Relaxed structures from a DFT study of interstitial H near the interface of HfO2 on Si(001)

They can include metastable forms and reference structures, such as a clean host or a free molecule. Learned potentials proposed many of the starting structures, and made any amorphous part.

A periodic cell (H5Hf39O90Si104, charge -1), relaxed in r2SCAN:
238
Lattice="10.8885 0 0 0 10.8885 0 -0.3885 -0.5417 31.6355" pbc="T T T"
O 1.319 9.331 0.155
O 1.181 4.132 0.278
Si 7.633 8.377 0.381
Si 0.157 10.471 0.39
Si 5.358 10.709 0.424
Si 2.404 3.067 0.535
Si 10.865 5.182 0.648
Si 7.438 3.171 0.733
Si 5.823 4.968 0.716
Si 2.387 8.209 0.685
Si 1.231 1.304 1.669
Si 9.321 9.472 1.688
Si 6.528 1.331 1.844
Si 9.294 4.021 1.919
Si 3.968 4.1 1.924
Si 6.687 6.788 1.892
Si 3.921 9.497 1.872
Si 1.134 6.738 1.969
Si 8.005 -0.029 3.108
Si 10.715 2.592 3.135
Si 2.54 0.006 3.172
Si 5.27 8.115 3.224
Si 10.618 8.144 3.199
Si 5.207 2.652 3.282
Si 2.577 5.431 3.273
Si 8.039 5.462 3.293
Si 9.344 1.295 4.538
Si 1.175 4.003 4.526
Si 1.145 9.514 4.52
Si 6.652 9.507 4.524
Si 3.861 1.309 4.626
Si 6.616 4.056 4.575
Si 3.9 6.796 4.623
Si 9.369 6.797 4.652
Si 5.275 -0.053 5.918
Si 10.684 -0.046 5.924
Si 7.991 2.677 5.905
Si 10.741 5.387 5.925
Si 2.504 8.158 5.922
Si 7.97 8.159 5.945
Si 2.504 2.684 5.952
Si 5.254 5.406 5.955
Si 1.146 1.319 7.295
Si 6.622 1.32 7.287
Si 3.876 4.046 7.311
Si 9.35 4.041 7.268
Si 1.184 6.761 7.304
Si 6.615 6.789 7.294
Si 3.894 9.491 7.277
Si 9.333 9.496 7.315
Si 2.529 -0.041 8.627
Si 7.99 5.414 8.615
Si 7.969 -0.036 8.677
Si 5.241 2.669 8.651
Si 10.694 2.693 8.652
Si 2.538 5.415 8.692
Si 5.235 8.127 8.654
Si 10.689 8.114 8.658
Si 3.865 1.301 10.018
Si 9.338 1.345 10.015
Si 1.167 4.034 10.04
Si 6.606 4.076 9.96
Si 9.333 6.744 10.022
Si 1.19 9.476 9.992
Si 6.58 9.485 10.032
Si 3.907 6.779 10.055
Si 10.737 -0.027 11.329
Si 7.956 2.741 11.316
Si 5.199 -0.055 11.407
Si 2.526 2.66 11.402
Si 5.266 5.387 11.387
Si 10.707 5.406 11.402
Si 2.538 8.147 11.403
Si 7.921 8.073 11.364
Si 6.547 1.427 12.641
Si 9.336 9.479 12.585
Si 3.91 4.018 12.749
Si 9.298 4.059 12.729
Si 1.175 1.292 12.783
Si 1.227 6.745 12.76
Si 6.582 6.727 12.81
Si 3.852 9.485 12.848
Si 7.944 0.014 13.799
Si 10.686 8.157 13.969
Si 10.671 2.7 14.052
Si 2.583 5.338 14.148
Si 5.249 2.694 14.171
Si 7.988 5.384 14.176
Si 5.166 8.03 14.193
Si 2.55 0.025 14.261
Si 6.62 9.596 15.153
Si 9.229 1.287 15.26
Si 9.441 6.781 15.401
Si 1.174 3.953 15.465
Si 1.142 9.404 15.451
Si 6.64 4.024 15.594
Si 3.893 1.448 15.685
Si 3.902 6.606 15.717
Si 8.099 8.378 16.416
Si 10.346 -0.283 16.54
Si 5.518 0.04 16.744
Si 0.296 5.795 16.657
Si 1.947 7.54 16.665
Si 7.71 2.277 16.761
Si 2.87 3.299 17.041
Si 5.269 5.139 17.194
O 9.176 9.512 17.188
O 6.662 1.107 17.325
H 2.487 4.807 17.28
O 6.981 7.695 17.339
O 4.4 3.807 17.771
H 8.427 2.818 17.944
O 10.612 0.448 18
O 5.008 9.926 17.969
H 2.076 7.936 18.089
O -0.085 5.374 18.177
O 2.392 2.494 18.413
O 5.863 5.785 18.585
Hf 6.013 8.027 19.057
Hf 9.252 10.256 19.291
Hf 1.025 1.423 19.439
O 7.753 9 19.421
O 1.706 10.324 19.517
O 3.938 7.906 19.572
Hf 3.705 10.016 19.691
O 10.588 2.842 19.792
O 8.106 0.914 19.89
O 4.336 1.087 19.944
O 8.614 6.181 19.87
Hf 10.137 4.868 19.956
O 6.013 3.02 20.097
Hf 3.963 3.194 20.091
O 10.156 8.767 20.274
O 2.514 4.58 20.478
Hf 6.864 4.99 20.459
O 5.515 9.757 20.622
O 8.53 3.794 20.654
O 10.511 0.391 20.775
Hf 6.265 0.957 20.773
O 6.558 7.175 20.793
O 4.844 5.098 21.035
O 2.078 1.964 21.081
Hf 3.355 6.63 21.12
Hf 8.442 7.875 21.181
Hf 9.246 2.026 21.377
O 0.382 5.284 21.534
Hf 0.88 9.599 21.461
O 1.536 7.662 21.569
O 2.961 10.095 21.627
O 7.66 9.898 21.895
O 7.354 1.961 22.199
O 4.034 2.921 22.208
Hf 1.713 3.809 22.265
O 4.43 7.692 22.321
O 9.162 6.343 22.427
O 6.918 4.946 22.509
O 5.277 0.507 22.641
O -0.19 2.837 22.563
Hf 3.238 0.906 22.707
Hf 5.738 9.113 22.726
O 10.182 8.729 22.815
O 3.057 5.461 22.926
Hf 0.186 6.766 22.987
Hf 5.023 4.534 23.194
O 1.067 -0.266 23.28
O 7.448 7.973 23.272
O 9.253 0.782 23.409
O 2.074 2.259 23.689
Hf 8.648 9.77 23.717
Hf 7.854 6.019 24.018
Hf 0.241 1.49 24.084
Hf 6.809 1.501 24.093
O 0.889 5.052 24.06
O 1.654 7.743 24.339
O 5.969 3.246 24.399
O 6.697 10.37 24.425
O 3.329 -0.237 24.474
O 5.74 5.997 24.513
O 4.997 8.596 24.743
O 9.961 6.667 24.841
Hf 2.639 6.01 24.94
O 3.672 4.254 25.079
O 8.567 4.424 25.219
Hf 1.684 9.599 25.239
O 0.272 2.872 25.541
O 5.162 1.338 25.605
O 8.878 9.623 25.711
O 0.761 0.417 25.802
O 8.014 1.524 25.774
Hf 10.541 4.816 25.762
O 7.674 7.039 25.857
Hf 4.807 10.278 25.875
Hf 5.696 7.261 26.086
Hf 4.41 3.009 26.378
O 1.435 5.671 26.547
O 3.683 6.845 26.487
Hf 9.435 7.78 26.567
O 0.37 8.727 26.725
O 3.078 9.499 26.774
Hf 7.827 3.294 26.855
O 5.964 4.188 26.897
O 6.252 9.205 27.05
Hf 8.031 -0.13 27.313
O 2.54 2.7 27.335
Hf 0.506 1.836 27.356
O 9.802 3.391 27.363
O 9.923 6.002 27.515
O 4.522 0.326 27.939
O 9.845 0.504 27.861
O 7.127 1.707 28.033
Hf 2.36 6.677 28.113
O 6.133 6.734 28.11
O 8.922 8.904 28.218
O 1.459 0.23 28.555
O 7.849 4.333 28.747
O 3.703 5.295 28.671
Hf -0.046 9.727 28.68
O 4.757 2.956 28.777
Hf 3.144 9.938 28.789
Hf 5.88 4.893 28.88
Hf 10.126 4.635 29.019
O 1.662 8.468 28.995
O 0.564 2.984 29.091
Hf 2.542 3.624 29.148
O 6.957 -0.444 29.196
O 1.232 5.374 29.187
O 4.395 8.446 29.243
Hf 6.376 8.481 29.168
Hf 5.657 1.169 29.277
O 7.488 7.355 30.491
O 10.22 10.242 30.509
O 4.439 -0.026 30.647
O 2.788 2.437 30.743
O 5.367 4.868 30.798
H 7.265 2.288 30.89
O 9.782 5.123 30.912
H 2.653 6.985 31.169
O 6.088 9.018 31.586

A periodic cell (H5Hf39O90Si104, net moment 1 μB), relaxed in r2SCAN:
238
Lattice="10.8885 0 0 0 10.8885 0 -0.3885 -0.5417 31.6355" pbc="T T T"
O 1.338 9.35 0.153
O 1.199 4.147 0.265
Si 7.644 8.379 0.375
Si 0.165 10.476 0.394
Si 5.367 10.709 0.423
Si 2.41 3.069 0.532
Si 10.874 5.185 0.644
Si 7.454 3.175 0.724
Si 5.834 4.968 0.715
Si 2.4 8.217 0.676
Si 1.241 1.311 1.669
Si 9.332 9.473 1.685
Si 6.545 1.334 1.834
Si 9.311 4.021 1.917
Si 3.981 4.1 1.918
Si 6.702 6.79 1.885
Si 3.936 9.497 1.87
Si 1.147 6.744 1.957
Si 8.022 -0.022 3.101
Si 10.734 2.6 3.137
Si 2.559 0.013 3.164
Si 5.291 8.121 3.218
Si 10.636 8.149 3.19
Si 5.226 2.655 3.272
Si 2.595 5.44 3.261
Si 8.059 5.468 3.284
Si 9.364 1.3 4.532
Si 1.2 4.014 4.521
Si 1.165 9.521 4.508
Si 6.675 9.512 4.517
Si 3.883 1.312 4.616
Si 6.637 4.061 4.562
Si 3.921 6.802 4.613
Si 9.391 6.801 4.643
Si 5.3 -0.044 5.908
Si 10.709 -0.04 5.914
Si 2.535 2.692 5.942
Si 8.014 2.687 5.895
Si 5.279 5.413 5.941
Si 10.767 5.399 5.917
Si 2.528 8.169 5.907
Si 7.997 8.166 5.935
Si 1.174 1.328 7.279
Si 6.65 1.329 7.276
Si 9.378 4.05 7.255
Si 3.911 4.052 7.301
Si 1.211 6.777 7.293
Si 6.644 6.792 7.279
Si 3.919 9.501 7.263
Si 9.362 9.502 7.305
Si 2.562 -0.022 8.612
Si 5.287 2.684 8.648
Si 10.722 2.702 8.635
Si 8.025 5.425 8.603
Si 5.263 8.133 8.63
Si 8 -0.025 8.662
Si 2.564 5.42 8.667
Si 10.724 8.133 8.654
Si 3.895 1.325 10.002
Si 9.373 1.352 10.001
Si 1.19 4.049 10.019
Si 6.67 4.078 9.966
Si 3.94 6.773 10.02
Si 9.367 6.755 10.009
Si 1.225 9.507 9.985
Si 6.608 9.492 10.002
Si -0.116 0.007 11.334
Si 8.03 2.745 11.339
Si 7.956 8.092 11.338
Si 5.237 -0.038 11.369
Si 2.554 2.692 11.385
Si 5.309 5.393 11.359
Si 10.734 5.41 11.394
Si 2.574 8.144 11.355
Si 6.594 1.419 12.62
Si 9.365 9.496 12.564
Si 3.952 4.035 12.726
Si 1.256 6.762 12.719
Si 1.202 1.356 12.792
Si 9.375 4.063 12.783
Si 6.631 6.731 12.772
Si 3.894 9.479 12.774
Si 8.007 0.038 13.805
Si 10.688 8.132 13.938
Si 5.287 2.688 14.129
Si 2.666 5.422 14.104
Si 5.243 8.078 14.126
Si 2.549 -0.025 14.16
Si -0.123 2.755 14.192
Si 8 5.375 14.178
Si 6.714 9.57 15.146
Si 9.241 1.328 15.303
Si 9.462 6.764 15.366
Si 1.094 9.451 15.374
Si 3.996 1.252 15.541
Si 1.371 4.085 15.538
Si 6.615 4.029 15.589
Si 3.954 6.736 15.635
Si 8.14 8.308 16.452
Si 10.319 -0.282 16.554
Si 2.075 7.775 16.638
Si 5.585 -0.046 16.75
Si 7.683 2.295 16.784
Si 2.969 2.904 16.877
Si 5.166 5.182 17.1
Si 1.036 5.724 17.211
O 9.188 9.474 17.201
O 6.643 1.101 17.319
O 6.987 7.636 17.334
O 4.138 3.914 17.539
H 2.423 8.387 17.939
O 10.584 0.425 18.017
H 8.379 2.833 17.978
H 2.275 5.399 18.004
O 5.027 9.875 17.968
O -0.191 5.507 18.229
O 2.36 2.316 18.279
O 5.728 5.743 18.537
Hf 5.967 7.992 19.037
Hf 9.222 10.225 19.307
O 7.707 8.978 19.409
Hf 0.985 1.406 19.457
O 1.656 10.302 19.549
O 3.901 7.875 19.586
Hf 3.661 9.988 19.697
O 10.57 2.855 19.782
O 8.072 0.889 19.882
O 4.319 1.048 19.926
O 8.526 6.148 19.878
O 5.961 3.001 20.043
Hf 10.07 4.866 19.997
Hf 3.93 3.152 20.207
O 10.099 8.741 20.313
Hf 6.802 4.951 20.45
O 2.467 4.54 20.492
O 5.471 9.718 20.622
O 8.476 3.763 20.661
O 10.474 0.382 20.776
Hf 6.234 0.881 20.776
O 6.485 7.14 20.764
O 2.076 1.961 21.068
O 4.796 5.054 21.056
Hf 3.323 6.613 21.139
Hf 8.359 7.85 21.18
Hf 9.194 2.001 21.384
O 0.338 5.285 21.546
Hf 0.848 9.583 21.476
O 1.508 7.648 21.578
O 2.943 10.062 21.63
O 7.604 9.9 21.89
O 7.297 1.93 22.187
O 4.042 2.869 22.243
Hf 1.648 3.808 22.284
O 4.394 7.664 22.342
O 9.13 6.351 22.421
O 6.886 4.943 22.499
O 5.23 0.46 22.646
O -0.239 2.827 22.557
Hf 3.185 0.861 22.744
Hf 5.681 9.106 22.752
O 3.022 5.428 22.936
O 10.175 8.744 22.86
Hf 0.152 6.773 23.004
Hf 5.003 4.525 23.226
O 7.406 7.965 23.25
O 1.071 -0.239 23.257
O 9.218 0.768 23.393
O 2.029 2.26 23.681
Hf 8.608 9.759 23.72
Hf 7.826 6.01 24.02
Hf 0.2 1.482 24.089
Hf 6.77 1.489 24.097
O 0.853 5.045 24.062
O 1.631 7.733 24.347
O 5.981 3.251 24.41
O 6.663 10.357 24.44
O 3.294 -0.253 24.495
O 5.717 5.994 24.515
O 9.927 6.661 24.843
O 4.959 8.59 24.757
Hf 2.61 5.994 24.95
O 3.657 4.241 25.094
O 8.541 4.422 25.212
Hf 1.653 9.579 25.27
O 0.245 2.863 25.542
O 5.118 1.338 25.592
O 8.858 9.619 25.708
O 0.718 0.401 25.795
O 7.99 1.517 25.761
Hf 10.51 4.807 25.769
O 7.644 7.044 25.845
Hf 4.781 10.275 25.895
Hf 5.667 7.256 26.1
Hf 4.378 2.997 26.411
O 1.405 5.661 26.549
O 3.654 6.833 26.492
Hf 9.403 7.774 26.574
O 0.344 8.709 26.735
Hf 7.793 3.291 26.844
O 3.051 9.488 26.789
O 5.935 4.194 26.895
O 6.227 9.201 27.052
Hf 8.006 -0.131 27.31
O 2.504 2.697 27.344
Hf 0.476 1.829 27.362
O 9.769 3.384 27.358
O 9.887 5.995 27.513
O 4.492 0.327 27.941
O 9.816 0.499 27.866
O 7.09 1.704 28.014
Hf 2.328 6.67 28.12
O 6.114 6.736 28.115
O 8.892 8.901 28.218
O 1.432 0.223 28.55
O 7.823 4.327 28.742
O 3.671 5.292 28.683
Hf -0.072 9.724 28.689
O 4.73 2.955 28.764
Hf 3.122 9.933 28.809
Hf 5.854 4.893 28.879
Hf 10.083 4.627 29.021
O 1.64 8.465 29.002
O 0.526 2.977 29.094
O 6.936 -0.438 29.191
Hf 2.502 3.624 29.157
O 1.195 5.37 29.184
O 4.384 8.452 29.25
Hf 6.367 8.484 29.178
Hf 5.633 1.17 29.278
O 7.494 7.355 30.484
O 10.209 10.241 30.516
O 4.431 -0.027 30.65
O 2.782 2.424 30.735
O 5.362 4.865 30.797
H 7.274 2.295 30.88
O 9.769 5.119 30.916
H 2.662 6.997 31.156
O 6.095 9.018 31.575

A periodic cell (H5Hf39O90Si104, charge -1), relaxed in r2SCAN:
238
Lattice="10.8885 0 0 0 10.8885 0 -0.3885 -0.5417 31.6355" pbc="T T T"
O 1.31 9.297 0.156
O 1.18 4.11 0.279
Si 7.638 8.364 0.371
Si 0.161 10.449 0.388
Si 5.369 10.709 0.417
Si 2.406 3.046 0.525
Si 10.866 5.162 0.648
Si 7.44 3.151 0.733
Si 5.824 4.949 0.719
Si 2.39 8.183 0.676
Si 1.238 1.277 1.665
Si 9.326 9.446 1.685
Si 6.539 1.308 1.849
Si 9.299 3.993 1.919
Si 3.972 4.068 1.921
Si 6.695 6.768 1.887
Si 3.93 9.473 1.855
Si 1.143 6.709 1.967
Si 10.719 2.558 3.133
Si 8.008 10.825 3.109
Si 2.545 -0.029 3.164
Si 5.27 8.086 3.216
Si 10.621 8.11 3.193
Si 5.209 2.619 3.281
Si 2.579 5.394 3.27
Si 8.04 5.432 3.29
Si 9.351 1.256 4.536
Si 1.181 3.964 4.526
Si 1.15 9.476 4.513
Si 6.657 9.467 4.523
Si 3.866 1.267 4.621
Si 6.618 4.019 4.572
Si 3.905 6.758 4.617
Si 9.375 6.758 4.649
Si 5.277 -0.097 5.914
Si 10.687 -0.093 5.922
Si 7.991 2.633 5.901
Si 10.743 5.343 5.923
Si 2.504 8.112 5.915
Si 7.972 8.112 5.944
Si 2.51 2.636 5.95
Si 5.253 5.361 5.953
Si 1.149 1.269 7.29
Si 6.627 1.27 7.285
Si 3.882 3.991 7.314
Si 9.353 3.991 7.263
Si 1.187 6.712 7.304
Si 6.618 6.734 7.29
Si 3.896 9.441 7.268
Si 9.338 9.444 7.316
Si 2.53 -0.096 8.619
Si 10.69 2.636 8.645
Si 7.992 5.357 8.613
Si 5.231 8.069 8.642
Si 7.969 -0.092 8.676
Si 5.254 2.614 8.658
Si 2.531 5.351 8.688
Si 10.69 8.059 8.664
Si 3.866 1.239 10.01
Si 9.344 1.283 10.014
Si 1.149 3.974 10.041
Si 6.636 4.008 9.975
Si 3.908 6.708 10.037
Si 9.329 6.681 10.025
Si 1.198 9.422 9.994
Si 6.58 9.416 10.02
Si 10.738 -0.085 11.333
Si 7.988 2.671 11.348
Si 5.195 -0.133 11.388
Si 2.516 2.594 11.386
Si 5.277 5.326 11.37
Si 10.68 5.333 11.419
Si 7.915 8.007 11.364
Si 2.532 8.059 11.385
Si 6.55 1.337 12.618
Si 9.333 9.413 12.579
Si 3.905 3.96 12.706
Si 1.173 1.239 12.79
Si 9.314 3.984 12.812
Si 6.586 6.649 12.816
Si 1.203 6.678 12.752
Si 3.86 9.376 12.815
Si 7.95 -0.059 13.8
Si 10.648 8.071 13.977
Si 5.226 2.609 14.099
Si 2.589 5.277 14.11
Si 2.533 -0.114 14.191
Si -0.147 2.653 14.153
Si 7.931 5.294 14.236
Si 5.183 7.956 14.198
Si 6.677 9.478 15.17
Si 9.221 1.233 15.257
Si 9.422 6.685 15.435
Si 1.111 9.336 15.434
Si 3.932 1.255 15.536
Si 1.332 3.899 15.551
Si 6.504 3.913 15.615
Si 3.862 6.54 15.685
Si 8.104 8.278 16.509
Si 10.327 10.551 16.539
Si 5.549 -0.035 16.68
Si 7.688 2.232 16.743
Si 0.322 5.737 16.656
Si 1.942 7.506 16.651
Si 2.768 2.587 17.172
Si 5.006 4.949 17.209
O 9.192 9.443 17.221
O 6.651 1.051 17.298
O 6.966 7.657 17.458
O 3.938 3.714 17.807
H 8.406 2.795 17.914
O 4.988 9.943 17.944
O 10.586 0.453 17.967
H 2.103 7.899 18.071
O 2.758 1.208 18.171
H 1.584 3.076 18.162
O -0.04 5.389 18.194
O 5.67 5.58 18.552
Hf 5.916 8.183 19.095
Hf 9.271 10.289 19.3
Hf 1.036 1.441 19.372
O 7.713 9.106 19.454
O 3.864 8.021 19.575
O 1.591 10.242 19.569
Hf 3.62 10.268 19.586
O 10.584 2.885 19.782
O 8.146 0.965 19.885
O 8.617 6.225 19.857
Hf 10.147 4.899 19.962
O 6.066 3.095 20.059
O 4.417 1.185 20.169
Hf 4.065 3.299 20.241
O 10.107 8.795 20.321
Hf 6.859 5.019 20.425
O 2.553 4.68 20.477
O 5.451 9.803 20.573
O 8.542 3.854 20.672
O 6.514 7.185 20.704
O 10.542 0.453 20.754
Hf 6.341 0.887 20.838
O 2.129 2.102 20.963
O 4.865 5.142 21.102
Hf 3.348 6.717 21.103
Hf 8.391 7.886 21.141
Hf 9.268 2.083 21.364
O 0.382 5.341 21.534
Hf 0.887 9.639 21.465
O 1.54 7.706 21.591
O 2.961 10.185 21.583
O 7.543 10.053 21.926
O 7.368 2.012 22.212
O 4.071 2.982 22.284
Hf 1.713 3.885 22.256
O 4.435 7.743 22.327
O 9.161 6.415 22.419
O 6.936 5.019 22.505
O -0.179 2.896 22.556
O 5.291 0.538 22.703
Hf 3.26 0.956 22.68
Hf 5.679 9.187 22.771
O 3.061 5.519 22.937
O 10.176 8.797 22.856
Hf 0.18 6.831 22.992
Hf 5.05 4.616 23.234
O 7.418 8.042 23.207
O 1.098 -0.207 23.277
O 9.284 0.811 23.384
O 2.07 2.307 23.634
Hf 8.626 9.825 23.707
Hf 7.861 6.086 24.01
Hf 0.25 1.536 24.069
Hf 6.796 1.565 24.098
O 0.887 5.109 24.056
O 1.655 7.796 24.344
O 6.034 3.333 24.431
O 3.35 -0.195 24.452
O 5.753 6.069 24.526
O 6.688 10.433 24.514
O 9.961 6.716 24.838
O 4.989 8.646 24.757
Hf 2.635 6.061 24.939
O 3.684 4.31 25.096
O 8.567 4.497 25.217
Hf 1.696 9.658 25.224
O 0.283 2.922 25.531
O 5.129 1.421 25.594
O 8.902 9.683 25.695
O 0.772 0.472 25.797
O 8.034 1.585 25.757
Hf 10.542 4.862 25.758
O 7.674 7.134 25.832
Hf 4.822 10.35 25.876
Hf 5.696 7.321 26.108
Hf 4.398 3.07 26.414
O 1.43 5.715 26.548
O 3.678 6.892 26.494
Hf 9.445 7.833 26.557
O 0.376 8.78 26.724
Hf 7.815 3.35 26.828
O 3.085 9.557 26.763
O 5.958 4.255 26.911
O 6.248 9.252 27.063
Hf 8.033 -0.083 27.29
Hf 0.499 1.884 27.347
O 2.527 2.754 27.347
O 9.793 3.437 27.348
O 9.915 6.051 27.511
O 4.527 0.377 27.935
O 9.842 0.551 27.858
O 7.112 1.75 28.003
Hf 2.354 6.713 28.115
O 6.141 6.78 28.116
O 8.918 8.953 28.204
O 1.46 0.274 28.55
O 7.85 4.371 28.746
O 3.697 5.334 28.682
Hf -0.042 9.772 28.665
O 4.756 3 28.774
Hf 3.148 9.979 28.773
Hf 5.884 4.938 28.89
Hf 10.106 4.673 29.011
O 1.67 8.51 28.99
O 0.548 3.026 29.089
O 6.969 -0.392 29.195
Hf 2.525 3.665 29.161
O 1.22 5.414 29.191
O 4.408 8.499 29.241
Hf 6.389 8.531 29.173
Hf 5.666 1.212 29.275
O 7.492 7.356 30.478
O 10.23 10.24 30.511
O 4.46 0.004 30.654
O 2.782 2.439 30.729
O 5.361 4.865 30.806
H 7.266 2.271 30.889
O 9.779 5.116 30.92
H 2.651 6.962 31.156
O 6.101 9.019 31.575

A periodic cell (H5Hf39O90Si104, charge -1), relaxed in r2SCAN:
238
Lattice="10.8885 0 0 0 10.8885 0 -0.3885 -0.5417 31.6355" pbc="T T T"
O 1.377 9.451 0.137
O 1.218 4.235 0.264
Si 7.689 8.48 0.367
Si 0.153 10.517 0.392
Si 2.388 3.106 0.53
Si 5.499 10.877 0.509
Si 10.864 5.248 0.627
Si 5.856 5.007 0.729
Si 2.44 8.313 0.655
Si 7.501 3.235 0.76
Si 1.223 1.363 1.672
Si 9.368 9.513 1.73
Si 3.989 9.595 1.842
Si 3.998 4.121 1.907
Si 9.338 4.089 1.949
Si 1.174 6.818 1.92
Si 6.725 6.861 1.862
Si 6.642 1.427 1.956
Si 8.085 0.024 3.166
Si 2.578 0.067 3.152
Si 10.748 2.654 3.159
Si 2.611 5.489 3.23
Si 5.311 8.187 3.202
Si 10.677 8.188 3.209
Si 5.247 2.722 3.315
Si 8.072 5.542 3.289
Si 1.227 4.067 4.518
Si 1.2 9.57 4.515
Si 6.696 9.553 4.531
Si 3.896 1.357 4.625
Si 9.409 1.351 4.578
Si 6.657 4.132 4.583
Si 3.941 6.851 4.59
Si 9.415 6.848 4.657
Si 5.313 -0.006 5.915
Si 10.749 0 5.938
Si 2.551 2.74 5.947
Si 8.029 2.734 5.909
Si 10.785 5.433 5.923
Si 5.29 5.474 5.949
Si 2.553 8.203 5.907
Si 8.016 8.207 5.948
Si 1.204 1.37 7.295
Si 6.665 1.366 7.283
Si 3.929 4.095 7.304
Si 9.399 4.084 7.269
Si 1.232 6.808 7.296
Si 6.66 6.835 7.292
Si 3.94 9.529 7.27
Si 9.383 9.542 7.313
Si 2.583 0.005 8.618
Si 5.297 2.72 8.648
Si 10.735 2.725 8.648
Si 8.037 5.456 8.607
Si 5.281 8.168 8.647
Si 8.014 0.007 8.671
Si 2.579 5.449 8.68
Si 10.735 8.157 8.652
Si 3.918 1.347 10.003
Si 9.386 1.374 10.018
Si 1.203 4.067 10.028
Si 6.686 4.104 9.967
Si 3.96 6.799 10.034
Si 9.373 6.786 10.013
Si 1.234 9.527 9.977
Si 6.628 9.522 10.02
Si -0.114 0.001 11.339
Si 8.031 2.766 11.345
Si 5.258 -0.006 11.381
Si 2.565 2.691 11.384
Si 5.334 5.413 11.369
Si 10.728 5.426 11.385
Si 7.965 8.112 11.36
Si 2.579 8.173 11.351
Si 6.613 1.442 12.649
Si 9.369 9.507 12.603
Si 3.975 4.034 12.707
Si 1.251 6.78 12.692
Si 1.216 1.331 12.782
Si 9.37 4.084 12.783
Si 6.646 6.745 12.804
Si 3.904 9.505 12.768
Si 8.008 0.052 13.848
Si 2.664 5.422 14.033
Si 10.702 8.131 13.953
Si -0.122 2.736 14.131
Si 5.226 8.097 14.123
Si 2.571 -0.026 14.181
Si 5.292 2.706 14.151
Si 8.002 5.381 14.218
Si 6.675 9.589 15.173
Si 9.271 1.355 15.321
Si 1.342 4.086 15.429
Si 9.485 6.762 15.435
Si 1.148 9.404 15.394
Si 3.985 1.292 15.572
Si 6.587 4.057 15.638
Si 3.908 6.728 15.583
Si 8.138 8.363 16.44
Si 10.405 -0.266 16.525
Si 1.997 7.614 16.65
Si 0.39 5.82 16.678
Si 5.571 -0.018 16.8
Si 7.688 2.324 16.799
Si 2.888 2.946 16.853
Si 5.07 5.245 17.099
O 9.197 9.538 17.144
O 6.668 1.113 17.311
O 7.074 7.725 17.447
O 3.979 4.031 17.491
O -0.13 0.342 17.999
H 8.383 2.864 17.984
H 2.233 8.033 18.05
O 0.139 5.192 18.146
O 5.057 9.917 18.059
O 2.264 2.241 18.178
O 5.545 5.928 18.5
Hf 6.01 7.945 19.131
Hf 9.376 10.215 19.231
O 10.181 2.438 19.492
Hf 1.056 1.472 19.555
O 8.836 5.931 19.642
O 7.852 8.957 19.552
O 1.797 10.341 19.559
O 6.117 3.33 19.734
O 3.929 7.907 19.658
Hf 10.311 4.463 19.844
Hf 3.746 10.011 19.808
O 8.088 0.751 19.905
O 10.407 8.648 19.904
O 4.617 1 20.089
H 1.033 3.402 20.253
Hf 4.258 3.17 20.379
O 2.801 4.569 20.446
Hf 7.001 4.886 20.651
O 6.783 7 20.739
O 5.552 9.506 20.744
O 10.529 0.235 20.818
Hf 8.803 7.535 20.767
O 8.674 3.77 20.881
Hf 6.407 0.508 20.961
O 2.375 1.906 21.091
Hf 3.401 6.504 21.154
O 5.009 5.005 21.308
Hf 9.153 1.899 21.356
O 0.4 5.245 21.424
Hf 0.934 9.471 21.389
O 1.626 7.56 21.581
O 2.91 10.146 21.749
O 7.219 1.954 22.107
Hf 1.646 3.691 22.094
O 7.599 10.125 22.179
O 10.117 8.448 22.317
O -0.154 2.676 22.391
O 4.386 2.727 22.38
O 9.082 6.204 22.354
O 4.53 7.522 22.353
O 6.985 4.727 22.711
O 5.396 0.186 22.918
Hf 3.431 0.873 22.925
O 3.038 5.299 22.937
Hf 0.156 6.613 22.933
Hf 5.797 8.896 22.85
O 9.144 0.887 23.397
Hf 5.08 4.425 23.418
O 7.561 8.068 23.431
O 0.45 10.252 23.446
Hf 9.026 9.678 23.497
O 1.994 2.12 23.592
O 0.785 4.949 24.011
Hf 7.81 6.078 24.013
Hf 0.182 1.456 24.111
Hf 7.08 1.459 24.113
O 1.532 7.606 24.315
O 3.058 10.321 24.378
O 5.688 6.052 24.499
O 6.179 3.084 24.744
O 9.868 6.707 24.767
O 5.091 8.707 24.763
Hf 2.561 5.885 24.915
O 3.688 4.188 25.126
O 4.237 1.406 25.243
O 8.502 4.5 25.17
O 6.53 -0.025 25.316
Hf 1.451 9.467 25.25
O 0.186 2.86 25.505
O 8.869 9.584 25.477
O 8.328 1.673 25.724
Hf 10.435 4.788 25.741
O 0.725 0.42 25.817
Hf 4.573 10.397 25.834
O 7.544 6.973 25.947
Hf 5.582 7.29 26.184
O 3.559 6.813 26.438
Hf 4.273 2.909 26.508
O 1.326 5.589 26.498
Hf 9.286 7.761 26.536
Hf 7.603 3.389 26.692
O 0.235 8.672 26.781
O 2.93 9.392 26.763
O 5.751 4.362 26.902
Hf 7.781 -0.075 27.005
O 6.04 9.175 27.113
O 9.643 3.425 27.298
Hf 0.301 1.839 27.353
O 2.358 2.769 27.378
O 6.606 1.759 27.521
O 9.815 6.013 27.473
O 9.653 0.499 27.792
O 4.245 0.441 27.861
Hf 2.136 6.647 28.061
O 8.698 8.934 28.096
O 5.932 6.845 28.228
O 1.252 0.232 28.551
Hf -0.297 9.775 28.65
O 7.688 4.324 28.68
Hf 2.915 9.903 28.675
O 4.595 3.037 28.79
O 3.503 5.374 28.755
Hf 5.717 4.955 28.867
O 6.901 -0.234 29.025
Hf 9.908 4.624 28.983
O 1.531 8.432 28.978
O 0.352 2.983 29.101
O 1.018 5.38 29.146
Hf 5.479 1.216 29.174
Hf 2.335 3.663 29.175
Hf 6.35 8.651 29.17
O 4.398 8.83 29.445
O 7.529 7.503 30.467
O 10.1 10.21 30.529
O 2.67 2.41 30.701
O 4.672 0.329 30.841
O 5.339 4.887 30.815
H 7.336 2.321 30.937
O 9.691 5.106 30.913
H 2.684 7.081 31.134
O 6.208 9.187 31.629
